Relaxed crystal structures

BaB2O4 (R-3), relaxed in r2SCAN:
{"group": "R-3", "cell": {"a": 7.245, "c": 19.823}, "sites": [["Ba", "3a", 0, 0, 0], ["Ba", "6c", 0, 0, 0.1984], ["B", "18f", 0.2982, 0.4549, 0.0915], ["O", "18f", 0.2694, 0.26, 0.0952], ["O", "18f", 0.5049, 0.6329, 0.0896]]}

Ba2B6O11 (Fdd2), relaxed in r2SCAN:
{"group": "Fdd2", "cell": {"a": 12.611, "b": 28.366, "c": 4.636}, "sites": [["Ba", "16b", 0.1389, 0.0518, 0.755], ["B", "16b", 0.8552, 0.0654, 0.7548], ["B", "16b", 0.9316, 0.0386, 0.2531], ["B", "16b", 0.973, 0.1178, 0.0321], ["O", "8a", 0, 0, 0.3514], ["O", "16b", 0.8841, 0.03, -0.0305], ["O", "16b", 0.8475, 0.0455, 0.4684], ["O", "16b", 0.7472, 0.0853, 0.8249], ["O", "16b", 0.9281, 0.1064, 0.7723], ["O", "16b", -0.0026, 0.0837, 0.229]]}

Ba2B6O11 (Pc), relaxed in r2SCAN:
{"group": "Pc", "cell": {"a": 4.719, "b": 14.157, "c": 6.828, "beta": 113.19}, "sites": [["Ba", "2a", 0.735, 0.3499, 0.278], ["Ba", "2a", 0.5171, 0.1511, 0.689], ["B", "2a", 0.4715, 0.3807, 0.6905], ["B", "2a", 0.0651, 0.3271, 0.8459], ["B", "2a", 0.3212, 0.4862, 0.9206], ["B", "2a", 0.7857, 0.1217, 0.302], ["B", "2a", 0.1798, 0.1731, 0.1423], ["B", "2a", 0.921, 0.0141, 0.0729], ["O", "2a", 1.0701, 0.2488, -0.0149], ["O", "2a", 0.2788, 0.3113, 0.7382], ["O", "2a", 0.7474, 0.3375, 0.6833], ["O", "2a", 0.2991, 0.42, 0.4674], ["O", "2a", 0.5313, 0.463, 0.8353], ["O", "2a", 0.1563, 0.4179, 0.9698], ["O", "2a", 1.0229, 0.1828, 0.2893], ["O", "2a", 0.5135, 0.1768, 0.2767], ["O", "2a", 0.9202, 0.0807, 0.5263], ["O", "2a", 0.7157, 0.0408, 0.1582], ["O", "2a", 1.1008, 0.079, 0.0302]]}

Ba2B6O11 (Pnn2), relaxed in r2SCAN:
{"group": "Pnn2", "cell": {"a": 7.128, "b": 13.788, "c": 4.521}, "sites": [["Ba", "4c", 0.6781, 0.8874, 0.696], ["B", "4c", 0.3541, 0.8182, 0.1497], ["B", "4c", 0.1717, 0.7767, 0.6815], ["B", "4c", 0.1201, 0.9271, -0.0157], ["O", "2a", 0, 0, 0.0792], ["O", "4c", 0.3292, 0.7653, -0.1241], ["O", "4c", 0.227, 0.7818, 0.375], ["O", "4c", 0.5529, 0.8138, 0.2195], ["O", "4c", 0.2994, 0.9254, 0.0953], ["O", "4c", 0.0571, 0.8648, 0.7734]]}
